Relaxed structures from a DFT study of F on O's site in a stack of amorphous SiO2 between W(110) electrodes with 1.8 more O per nm²

They can include metastable forms and reference structures, such as a clean host or a free molecule. Learned potentials proposed many of the starting structures, and made any amorphous part.

A periodic cell (FO87Si42W80, net moment 1 μB), relaxed in r2SCAN:
210
Lattice="10.3903 0 0 -0.9665 10.9352 0 -0.2517 0.1854 28.5245" pbc="T T T"
W 4.759 1.227 0.048
W 7.156 3.402 0.029
W 4.353 6.811 0
W 1.381 10.186 0.014
W 9.183 10.765 0.046
W 9.846 2.637 0.072
W 1.897 4.677 0.073
W 7 6.111 0.1
W 1.56 7.5 0.074
W 9.441 8.029 0.099
W 4.092 9.539 0.071
W 3.542 0.31 2.211
W 0.912 0.949 2.228
W 8.632 1.652 2.19
W 5.982 2.369 2.231
W 3.335 3.023 2.225
W 0.665 3.674 2.225
W 8.412 4.374 2.224
W 5.723 5.076 2.218
W 3.089 5.764 2.222
W 0.437 6.407 2.241
W 8.168 7.092 2.208
W 5.494 7.819 2.231
W 2.847 8.51 2.23
W 0.195 9.161 2.249
W 7.91 9.842 2.2
W 5.258 10.563 2.259
W 9.604 5.418 4.441
W 6.708 8.829 4.449
W 7.42 0.638 4.474
W 4.766 1.316 4.481
W 2.119 1.991 4.462
W 9.843 2.671 4.481
W 7.183 3.362 4.456
W 4.512 4.053 4.478
W 1.871 4.725 4.467
W 6.943 6.09 4.465
W 4.276 6.791 4.454
W 1.638 7.459 4.47
W 9.368 8.156 4.464
W 4.031 9.536 4.479
W 1.387 10.202 4.475
W 9.122 10.885 4.46
W 3.566 0.278 6.741
W 0.897 0.963 6.731
W 8.636 1.668 6.726
W 3.32 3.022 6.723
W 0.655 3.704 6.671
W 8.383 4.384 6.707
W 5.725 5.073 6.687
W 3.045 5.761 6.743
W 0.417 6.422 6.708
W 8.154 7.14 6.669
W 5.466 7.813 6.667
W 2.826 8.487 6.704
W 0.205 9.133 6.715
W 7.933 9.894 6.681
W 5.25 10.557 6.739
W 5.968 2.341 6.763
W 2.007 1.992 8.842
W 7.183 3.4 8.84
W 9.636 5.389 8.805
W 4.236 6.864 8.761
W 6.706 8.822 8.803
W 9.794 2.704 8.936
W 1.849 4.735 8.901
W 6.955 6.155 8.853
W 9.364 8.151 8.888
W 1.455 10.112 8.888
W 9.137 10.788 8.884
W 4.748 1.32 9.043
W 4.454 4.016 9.036
W 4.091 9.484 8.96
W 7.395 0.619 9.072
W 1.611 7.479 9.276
O 2.999 0.686 10.058
O 6.196 4.59 10.292
O 0.435 1.501 10.374
O 8.231 2.48 10.461
O 3.176 4.759 10.642
O 4.521 2.652 10.718
Si 7.551 7.82 10.916
Si 6.037 9.898 10.95
O 1.364 7.434 11.211
O 9.176 7.543 11.276
O 4.396 9.671 11.417
Si 6.922 5.559 11.459
Si 3.465 3.491 11.648
Si 0.744 1.918 11.951
Si 8.376 3.036 12.015
O 6.897 8.892 12.022
O 2.105 2.747 12.05
O 8.081 4.622 12.104
Si 0.112 7.603 12.227
O 9.897 2.806 12.472
O 5.791 5.922 12.544
O 2.197 10.342 12.831
O 0.842 0.655 12.91
O -0.029 9.046 12.912
Si 3.774 10.096 12.869
O 7.337 2.286 12.964
O 4.126 3.959 13.043
O 5.387 0.584 13.236
O 0.126 6.573 13.508
Si 0.72 10.342 13.458
Si 4.876 5.241 13.674
Si 6.584 1.313 13.997
O 4.16 8.978 13.967
O 3.845 6.337 14.194
O 7.595 0.202 14.571
Si 3.556 7.773 14.847
O 1.957 7.868 14.839
O 5.789 4.793 14.905
Si 0.622 6.976 15.019
O 0.684 10.354 15.077
O 5.973 2.166 15.218
O -0.361 7.968 15.824
O 8.585 10.015 15.833
Si 6.126 3.609 15.922
O 0.863 5.697 15.961
Si 7.339 10.975 16.008
Si -0.303 9.562 16.105
O 7.677 3.851 16.32
O 4.122 7.89 16.35
O 8.813 1.473 16.511
O -0.099 3.504 16.918
Si 8.788 2.958 17.087
O 6.335 10.321 17.075
O 5.095 3.621 17.158
Si 0.941 4.7 17.225
O 2.484 4.222 17.323
O 0.141 9.917 17.619
Si 3.753 7.925 17.937
O 5.106 0.43 18.081
Si 3.802 3.741 18.121
O 2.24 8.492 18.139
F 6.017 6.41 18.266
Si 5.407 10.382 18.367
O 8.287 2.919 18.61
O 0.481 5.326 18.654
O 4.812 8.914 18.683
O 3.45 2.33 18.806
Si 1.164 9.506 18.8
Si 4.085 0.925 19.248
O 4.237 4.785 19.28
O 1.918 10.797 19.425
Si 5.557 5.658 19.587
O 6.207 10.948 19.666
Si 7.928 3.585 20.026
O 6.82 4.755 19.979
O 0.334 8.8 19.987
Si 0.28 4.993 20.232
O 4.992 1.086 20.593
O 9.293 4.221 20.585
O 1.506 4.046 20.728
O 5.177 6.719 20.719
Si 6.589 0.953 20.863
O 7.299 2.403 20.913
O 0.245 6.377 21.037
Si 0.265 7.95 21.358
O 4.144 8.815 21.999
Si 5.188 7.57 22.087
Si 2.005 3.662 22.22
O 9.314 8.356 22.157
O 6.913 0.294 22.302
O 2.914 2.321 22.316
O 1.577 8.21 22.256
O 6.714 8.004 22.35
O 2.339 10.689 22.565
O 9.271 1.44 22.846
O 2.874 4.9 22.753
Si 2.764 9.156 22.794
O 0.683 3.419 23.139
Si 8.047 8.446 23.141
O 4.686 6.679 23.324
Si 8.106 0.432 23.377
Si 2.844 1.074 23.365
O 7.819 9.945 23.669
O 1.276 0.961 23.819
Si 0.082 2.054 23.763
Si 3.85 5.44 23.902
O 4.929 4.322 24.353
O 2.962 8.876 24.372
O 8.331 7.544 24.452
O 3.774 1.236 24.684
O 7.542 1.029 24.783
O 7.397 3.641 24.952
O 9.754 2.399 25.186
O 2.983 5.879 25.174
Si 8.167 2.338 25.499
Si 6.097 4.459 25.451
O 6.544 6.015 25.619
Si 7.929 6.84 25.832
Si 2.567 8.864 25.923
Si 3.398 1.023 26.291
O 1.568 7.617 26.32
O 1.826 10.293 26.294
O 1.956 1.859 26.429
O 9.116 5.901 26.393
Si 2.242 6.017 26.619
O 3.908 8.59 26.83
O 5.584 3.878 26.871
O 7.977 2.333 27.139
O 7.591 7.888 27.085
O 7.314 10.591 27.369
W 1.811 2.175 28.304
W 9.418 5.515 28.289
W 7.113 0.828 28.518
W 4.283 4.339 28.504
W 6.478 9.086 28.51

A periodic cell (FO87Si42W80, net moment 1 μB), relaxed in r2SCAN:
210
Lattice="10.3903 0 0 -0.9665 10.9352 0 -0.2517 0.1854 28.5245" pbc="T T T"
W 7.354 0.653 0
W 4.748 1.24 0.05
W 7.147 3.415 0.034
W 4.341 6.82 0.004
W 1.369 10.2 0.018
W 9.835 2.648 0.077
W 1.881 4.688 0.083
W 6.988 6.122 0.103
W 1.546 7.517 0.08
W 9.425 8.04 0.1
W 4.079 9.554 0.079
W 9.171 10.777 0.052
W 3.531 0.326 2.215
W 0.902 0.963 2.233
W 8.621 1.666 2.195
W 5.971 2.383 2.236
W 3.324 3.037 2.23
W 0.653 3.689 2.231
W 8.401 4.389 2.229
W 5.712 5.09 2.222
W 3.077 5.78 2.226
W 0.425 6.423 2.245
W 8.157 7.107 2.211
W 5.483 7.833 2.234
W 2.836 8.526 2.235
W 7.899 9.856 2.204
W 0.184 9.176 2.253
W 5.248 10.577 2.263
W 9.594 5.433 4.445
W 7.41 0.654 4.479
W 4.756 1.333 4.486
W 2.109 2.006 4.468
W 9.833 2.687 4.486
W 7.172 3.377 4.461
W 4.501 4.069 4.482
W 1.86 4.742 4.472
W 6.931 6.106 4.469
W 4.266 6.807 4.458
W 1.627 7.476 4.476
W 9.358 8.171 4.467
W 6.698 8.845 4.452
W 4.02 9.553 4.484
W 1.376 10.219 4.481
W 9.112 10.902 4.466
W 0.888 0.98 6.738
W 8.628 1.687 6.732
W 3.312 3.041 6.73
W 0.644 3.72 6.676
W 8.374 4.399 6.712
W 5.716 5.091 6.693
W 3.037 5.777 6.748
W 0.406 6.44 6.712
W 8.147 7.155 6.668
W 5.455 7.834 6.668
W 2.818 8.507 6.706
W 0.196 9.152 6.72
W 7.926 9.91 6.685
W 5.24 10.576 6.745
W 3.56 0.296 6.751
W 5.958 2.362 6.769
W 9.624 5.4 8.806
W 6.936 6.159 8.847
W 4.224 6.895 8.761
W 6.705 8.823 8.798
W 1.999 2.016 8.851
W 7.17 3.418 8.858
W 1.835 4.751 8.904
W 9.352 8.167 8.901
W 1.456 10.134 8.891
W 9.134 10.806 8.892
W 9.782 2.721 8.951
W 4.099 9.508 8.982
W 7.4 0.652 9.057
W 4.74 1.362 9.057
W 4.445 4.026 9.06
W 1.605 7.497 9.239
O 3.001 0.712 10.063
O 6.186 4.64 10.301
O 0.421 1.504 10.384
O 8.208 2.493 10.486
O 3.151 4.795 10.639
O 4.511 2.704 10.779
Si 7.53 7.814 10.93
Si 6.089 9.944 10.924
O 1.374 7.425 11.182
O 9.181 7.58 11.228
O 4.413 9.752 11.322
Si 6.889 5.575 11.51
Si 3.427 3.549 11.676
Si 0.732 1.919 11.961
O 2.079 2.769 12.044
O 6.902 8.927 12.018
Si 8.349 3.009 12.055
O 7.999 4.584 12.168
Si 0.118 7.591 12.185
O 9.884 2.802 12.486
O 5.721 5.942 12.563
Si 3.802 10.078 12.8
O 2.232 10.36 12.76
O 0.866 0.647 12.915
O 0.009 9.027 12.892
O 7.38 2.191 13.027
O 3.979 4.08 13.098
O 5.455 0.495 13.323
O 0.09 6.517 13.432
Si 0.768 10.328 13.415
Si 4.918 5.219 13.755
O 4.189 8.842 13.751
Si 6.677 1.194 14.076
O 4.133 6.321 14.603
O 2.015 7.719 14.637
O 6.741 11.004 14.607
O 5.947 4.546 14.764
Si 3.6 7.813 14.825
Si 0.665 6.881 14.923
O 0.817 10.293 15.033
O 6.112 2.004 15.355
O -0.266 7.903 15.746
Si 6.21 3.508 15.946
O 0.928 5.632 15.899
O 8.771 9.998 15.927
Si 7.505 10.941 16.028
Si -0.125 9.478 16.082
O 3.964 8.382 16.291
O 8.962 1.48 16.404
O 7.743 3.824 16.366
O -0.029 3.502 16.968
Si 8.874 2.919 17.082
O 5.14 3.644 17.142
Si 1.014 4.702 17.219
O 6.559 10.339 17.172
O 2.543 4.209 17.337
O 0.468 9.708 17.562
F 4.279 6.469 17.919
Si 3.934 8 17.855
O 5.209 0.252 18.077
Si 3.837 3.63 18.106
Si 5.574 10.322 18.416
O 3.454 2.121 18.541
O 2.469 8.236 18.481
O 8.358 2.772 18.598
O 0.559 5.386 18.628
O 5.081 8.795 18.658
Si 1.332 9.337 18.869
Si 4.151 0.827 19.172
O 4.177 4.427 19.468
O 2.051 10.656 19.466
O 6.802 4.724 19.725
O 6.263 10.93 19.751
Si 7.939 3.579 19.927
O 0.351 8.75 20
Si 0.303 5.007 20.19
Si 5.343 4.976 20.447
O 5.024 1.168 20.507
O 9.274 4.287 20.469
O 1.475 4.003 20.705
O 5.071 6.566 20.746
Si 6.599 1.003 20.87
O 7.324 2.447 20.899
O 0.296 6.348 21.065
Si 0.242 7.92 21.384
O 4.085 8.754 21.961
Si 5.119 7.498 22.076
O 9.248 8.299 22.119
Si 1.978 3.64 22.2
O 6.839 0.375 22.337
O 2.897 2.308 22.307
O 6.651 7.939 22.306
O 1.504 8.232 22.336
O 2.361 10.691 22.565
O 2.846 4.883 22.735
Si 2.744 9.147 22.803
O 9.252 1.409 22.856
O 0.657 3.397 23.119
Si 7.977 8.403 23.1
Si 8.066 0.425 23.384
Si 2.837 1.068 23.364
O 4.631 6.674 23.37
O 7.735 9.908 23.606
O 1.267 0.948 23.816
Si 0.065 2.035 23.76
Si 3.802 5.413 23.911
O 4.885 4.307 24.378
O 8.271 7.533 24.432
O 2.98 8.889 24.381
O 3.759 1.243 24.688
O 7.546 1.003 24.814
O 7.363 3.618 24.949
O 9.741 2.4 25.18
O 2.9 5.834 25.164
Si 8.156 2.332 25.505
Si 6.07 4.445 25.458
O 6.522 5.998 25.628
Si 7.9 6.839 25.827
Si 2.567 8.873 25.928
Si 3.386 1.031 26.294
O 1.566 7.626 26.323
O 1.82 10.299 26.296
O 1.943 1.865 26.433
O 9.1 5.914 26.389
Si 2.223 6.024 26.629
O 3.904 8.598 26.841
O 5.567 3.868 26.884
O 7.971 2.345 27.146
O 7.568 7.891 27.08
O 7.304 10.601 27.375
W 1.8 2.187 28.308
W 9.406 5.528 28.287
W 4.268 4.352 28.511
W 6.466 9.096 28.513

A periodic cell (FO87Si42W80), relaxed in HSE06:
210
Lattice="10.3903 0 0 -0.9665 10.9352 0 -0.2517 0.1854 28.5245" pbc="T T T"
W 7.344 0.634 0.003
W 7.139 3.411 0.026
W 4.344 6.811 0.007
W 1.369 10.179 0.02
W 4.738 1.222 0.061
W 9.819 2.63 0.081
W 1.877 4.676 0.105
W 7.009 6.11 0.112
W 1.543 7.499 0.077
W 9.423 8.016 0.106
W 4.065 9.53 0.091
W 9.159 10.767 0.054
W 3.523 0.307 2.211
W 0.894 0.941 2.224
W 8.618 1.652 2.184
W 5.965 2.364 2.229
W 3.324 3.018 2.228
W 0.645 3.671 2.216
W 8.396 4.366 2.226
W 5.709 5.073 2.215
W 3.078 5.761 2.221
W 0.423 6.405 2.245
W 8.158 7.084 2.204
W 5.483 7.815 2.232
W 2.834 8.507 2.229
W 0.179 9.153 2.244
W 7.895 9.835 2.196
W 5.244 10.559 2.253
W 2.109 1.991 4.445
W 7.174 3.358 4.445
W 9.595 5.411 4.428
W 4.266 6.787 4.441
W 6.701 8.823 4.437
W 9.112 10.881 4.446
W 7.408 0.634 4.464
W 4.758 1.312 4.469
W 9.832 2.665 4.476
W 4.502 4.051 4.47
W 1.861 4.72 4.458
W 6.932 6.083 4.461
W 1.629 7.453 4.458
W 9.358 8.152 4.455
W 4.02 9.531 4.469
W 1.377 10.199 4.462
W 3.559 0.274 6.715
W 0.89 0.956 6.711
W 8.628 1.664 6.706
W 3.313 3.016 6.706
W 0.648 3.698 6.653
W 8.373 4.376 6.695
W 5.721 5.07 6.672
W 3.038 5.756 6.729
W 0.409 6.412 6.686
W 8.146 7.133 6.652
W 5.462 7.804 6.651
W 2.823 8.482 6.678
W 0.2 9.128 6.691
W 7.927 9.894 6.667
W 5.248 10.551 6.719
W 5.963 2.338 6.751
W 4.247 6.859 8.731
W 1.999 1.978 8.805
W 7.18 3.393 8.823
W 9.632 5.386 8.776
W 6.963 6.149 8.842
W 9.371 8.151 8.842
W 6.701 8.806 8.789
W 1.454 10.119 8.847
W 9.79 2.691 8.908
W 1.852 4.73 8.872
W 4.096 9.488 8.903
W 9.133 10.791 8.853
W 4.733 1.31 9.018
W 4.454 4.013 9.018
W 7.397 0.617 9.055
W 1.619 7.477 9.202
O 2.995 0.686 10.024
O 0.436 1.495 10.344
O 6.194 4.593 10.276
O 8.227 2.462 10.448
O 3.162 4.747 10.617
O 4.522 2.645 10.696
Si 7.589 7.832 10.901
Si 6.058 9.883 10.917
O 1.413 7.411 11.141
O 9.191 7.541 11.343
Si 6.941 5.551 11.434
O 4.44 9.681 11.459
Si 3.45 3.476 11.602
Si 0.755 1.902 11.906
Si 8.403 3.021 11.987
O 6.933 8.904 12.007
O 2.114 2.721 12.054
O 8.074 4.594 12.103
Si 0.19 7.58 12.167
O 9.921 2.791 12.452
O 5.828 5.896 12.565
O 0.857 0.619 12.854
O 0.158 9.003 12.907
Si 3.856 10.103 12.898
O 2.3 10.458 12.889
O 7.422 2.262 13.005
O 4.092 3.965 13.009
O 5.559 0.503 13.378
Si 0.794 10.364 13.415
O 0.295 6.532 13.451
Si 4.882 5.202 13.645
O 4.17 8.945 13.99
Si 6.774 1.257 14.056
O 3.894 6.308 14.263
O 7.865 0.187 14.608
O 5.744 4.688 14.896
Si 3.602 7.75 14.865
Si 0.656 6.962 14.968
O 2.016 7.845 15.019
O 0.723 10.373 15.041
O 6.166 2.079 15.321
O -0.427 7.969 15.614
Si 6.137 3.562 15.936
O 0.847 5.744 16.008
Si 8.526 0.141 16.07
Si -0.131 9.487 16.085
O 8.806 10.119 16.244
O 8.966 1.629 16.444
O 7.649 3.951 16.387
O 4.248 7.91 16.372
Si 8.78 3.053 17.11
O -0.132 3.649 17.096
O 6.48 10.544 17.129
O 5.064 3.575 17.168
Si 0.951 4.806 17.299
O 2.479 4.257 17.357
O 0.65 9.483 17.503
Si 4.149 8.042 17.936
O 5.121 0.278 18.082
Si 3.731 3.561 18.078
F 4.866 6.513 18.349
Si 5.576 10.517 18.413
O 2.683 8.152 18.548
O 3.309 2.09 18.562
O 8.192 2.89 18.602
O 0.587 5.478 18.735
O 5.227 8.938 18.683
Si 1.422 9.196 18.868
Si 4.055 0.81 19.19
O 4.128 4.404 19.436
O 2.036 10.566 19.464
O 6.731 4.98 19.582
O 7.198 0.262 19.717
Si 5.237 5.493 19.738
Si 7.801 3.752 19.892
O 0.437 8.579 19.966
Si 0.249 5.027 20.266
O 9.144 4.421 20.434
O 4.916 1.211 20.5
O 1.362 3.954 20.747
Si 6.495 1.193 20.867
O 7.054 2.72 20.87
O 4.943 6.551 20.853
O 0.278 6.306 21.218
Si 0.248 7.895 21.432
O 4.091 8.77 22.036
O 9.228 8.328 22.078
Si 1.942 3.617 22.233
Si 5.083 7.498 22.196
O 6.796 0.556 22.299
O 2.841 2.275 22.306
O 6.648 7.827 22.315
O 1.504 8.248 22.357
O 2.34 10.689 22.588
O 2.871 4.841 22.693
O 9.233 1.452 22.837
Si 2.73 9.159 22.874
Si 7.962 8.406 23.087
O 0.648 3.404 23.183
Si 8.03 0.481 23.344
Si 2.799 1.057 23.397
O 4.556 6.664 23.434
O 7.627 9.927 23.443
O 1.223 0.926 23.81
Si 0.041 2.031 23.789
Si 3.758 5.359 23.94
O 4.897 4.297 24.348
O 8.294 7.625 24.449
O 2.963 8.89 24.428
O 3.724 1.252 24.698
O 7.536 0.978 24.799
O 7.351 3.578 24.919
O 9.711 2.362 25.198
O 2.802 5.715 25.151
Si 6.087 4.447 25.435
Si 8.126 2.306 25.521
O 6.571 5.993 25.491
Si 7.91 6.848 25.819
Si 2.559 8.869 25.994
Si 3.38 1.028 26.326
O 1.589 7.591 26.33
O 1.799 10.299 26.293
O 1.928 1.856 26.438
O 9.121 5.929 26.354
Si 2.246 5.99 26.667
O 3.93 8.596 26.843
O 5.58 3.905 26.858
O 7.942 2.32 27.147
O 7.538 7.859 27.079
O 7.289 10.583 27.385
W 9.403 5.524 28.244
W 1.791 2.172 28.3
W 4.279 4.342 28.504
W 6.468 9.081 28.515

A periodic cell (FO87Si42W80, net moment 1 μB), relaxed in HSE06:
210
Lattice="10.3903 0 0 -0.9665 10.9352 0 -0.2517 0.1854 28.5245" pbc="T T T"
W 7.344 0.632 0
W 7.143 3.398 0.036
W 4.525 4.149 0.004
W 4.337 6.807 0.023
W 1.361 10.18 0.028
W 4.735 1.217 0.076
W 9.814 2.629 0.079
W 1.886 4.676 0.089
W 6.992 6.104 0.106
W 1.536 7.496 0.09
W 9.421 8.017 0.114
W 4.065 9.531 0.087
W 9.159 10.763 0.06
W 3.518 0.305 2.217
W 0.889 0.941 2.231
W 8.616 1.648 2.188
W 5.963 2.36 2.236
W 3.318 3.02 2.234
W 0.645 3.67 2.218
W 8.392 4.364 2.228
W 5.71 5.07 2.222
W 3.073 5.763 2.227
W 8.152 7.08 2.206
W 5.476 7.812 2.232
W 2.828 8.509 2.235
W 7.887 9.833 2.201
W 0.421 6.401 2.25
W 0.174 9.152 2.254
W 5.239 10.557 2.261
W 7.169 3.356 4.449
W 9.589 5.412 4.434
W 4.259 6.788 4.445
W 6.693 8.823 4.444
W 7.401 0.631 4.469
W 4.75 1.31 4.476
W 2.102 1.987 4.454
W 9.825 2.665 4.48
W 4.494 4.05 4.474
W 1.854 4.719 4.463
W 6.925 6.085 4.464
W 1.622 7.453 4.467
W 9.351 8.152 4.461
W 4.012 9.53 4.475
W 1.369 10.198 4.47
W 9.106 10.88 4.453
W 3.552 0.268 6.728
W 0.882 0.957 6.72
W 8.623 1.664 6.71
W 5.955 2.338 6.75
W 3.303 3.014 6.707
W 0.641 3.698 6.657
W 8.364 4.38 6.699
W 5.709 5.071 6.673
W 3.026 5.758 6.735
W 0.395 6.414 6.692
W 8.135 7.137 6.657
W 5.447 7.806 6.66
W 2.81 8.48 6.687
W 0.189 9.126 6.703
W 7.919 9.894 6.671
W 5.235 10.552 6.726
W 4.219 6.861 8.739
W 1.99 1.976 8.818
W 7.172 3.398 8.818
W 9.621 5.388 8.78
W 6.952 6.165 8.847
W 6.689 8.825 8.783
W 9.781 2.697 8.915
W 1.838 4.732 8.87
W 9.351 8.153 8.862
W 4.07 9.471 8.946
W 1.435 10.112 8.86
W 9.119 10.791 8.864
W 4.721 1.317 9.016
W 4.446 4.004 9.003
W 7.379 0.622 9.052
W 1.587 7.469 9.273
O 2.988 0.681 10.027
O 6.184 4.599 10.248
O 0.429 1.504 10.35
O 8.225 2.483 10.432
O 3.186 4.773 10.587
O 4.503 2.65 10.672
Si 7.541 7.872 10.9
Si 6.004 9.917 10.912
O 1.336 7.378 11.181
O 9.152 7.64 11.312
O 4.355 9.625 11.346
Si 6.913 5.569 11.417
Si 3.454 3.503 11.593
Si 0.744 1.936 11.921
O 2.083 2.797 12.007
Si 8.373 3.05 11.983
O 6.864 8.933 11.999
O 8.071 4.634 12.062
Si 0.114 7.636 12.218
O 9.888 2.805 12.445
O 5.774 5.946 12.493
Si 3.852 10.03 12.848
O 0.897 0.686 12.892
O 7.336 2.322 12.944
O 0.176 9.098 12.855
O 2.339 10.545 12.904
O 4.14 3.955 12.975
O 5.776 0.312 13.219
Si 0.834 10.418 13.448
O 0.066 6.63 13.515
Si 4.867 5.24 13.614
O 4.106 8.843 13.896
Si 6.659 1.351 14.024
O 3.782 6.262 14.173
O 5.802 4.818 14.836
Si 3.512 7.693 14.838
O 7.794 0.591 14.854
O 1.924 7.821 14.897
O 5.704 2.18 15.022
Si 0.542 7.008 15.037
O 0.783 10.389 15.061
Si 6.041 3.56 15.789
O -0.425 8.076 15.768
O 0.732 5.738 16.008
O 8.752 10.311 15.971
O 7.636 3.583 16.058
Si -0.206 9.647 16.114
Si 8.385 0.16 16.278
O 4.102 7.834 16.329
O -0.168 3.488 16.863
O 5.06 3.653 17.058
O 6.415 10.131 17.083
O 8.662 1.449 17.207
Si 8.694 3.053 17.152
Si 0.876 4.677 17.216
O 2.431 4.212 17.303
O 0.328 9.892 17.61
Si 3.779 7.801 17.925
O 5.201 0.321 18.029
Si 3.781 3.707 18.045
O 2.281 8.33 18.263
Si 5.457 10.229 18.358
O 8.123 3.667 18.512
F 6.154 6.241 18.484
O 3.481 2.238 18.632
O 0.437 5.247 18.669
O 4.843 8.776 18.665
Si 1.264 9.451 18.84
Si 4.175 0.891 19.158
O 4.234 4.672 19.266
O 2.064 10.727 19.431
O 6.22 10.77 19.683
Si 5.487 5.565 19.751
O 0.349 8.855 20.024
Si 7.897 3.732 20.093
Si 0.276 4.998 20.261
O 6.651 4.698 20.445
O 5.091 1.181 20.473
O 7.534 2.275 20.641
O 9.268 4.308 20.695
Si 6.668 0.928 20.768
O 1.477 4.025 20.765
O 4.964 6.679 20.771
O 0.332 6.412 21.001
Si 0.253 7.968 21.371
Si 5.11 7.547 22.124
O 9.255 8.286 22.123
O 4.1 8.816 22.057
O 6.907 0.393 22.268
Si 1.991 3.662 22.254
O 6.66 7.934 22.317
O 1.511 8.261 22.329
O 2.907 2.33 22.356
O 2.346 10.714 22.602
O 2.865 4.902 22.769
Si 2.727 9.175 22.849
O 9.281 1.444 22.863
Si 7.987 8.41 23.104
O 0.682 3.426 23.187
Si 8.096 0.444 23.351
Si 2.837 1.087 23.406
O 4.645 6.691 23.395
O 7.76 9.926 23.573
Si 0.074 2.058 23.795
O 1.27 0.97 23.853
Si 3.815 5.437 23.941
O 4.896 4.328 24.392
O 2.923 8.891 24.423
O 8.269 7.567 24.455
O 3.761 1.242 24.727
O 7.547 1.003 24.777
O 7.355 3.608 24.962
O 9.727 2.399 25.205
O 2.919 5.859 25.195
Si 8.141 2.317 25.508
Si 6.077 4.449 25.475
O 6.542 5.997 25.633
Si 7.906 6.848 25.838
Si 2.532 8.857 25.973
Si 3.39 1.017 26.329
O 1.527 7.609 26.347
O 1.802 10.293 26.333
O 9.117 5.927 26.384
O 1.939 1.852 26.452
Si 2.163 6 26.624
O 5.566 3.881 26.895
O 3.877 8.557 26.863
O 7.564 7.876 27.107
O 7.948 2.313 27.15
O 7.293 10.58 27.391
W 1.797 2.168 28.3
W 9.401 5.518 28.258
W 6.463 9.084 28.519
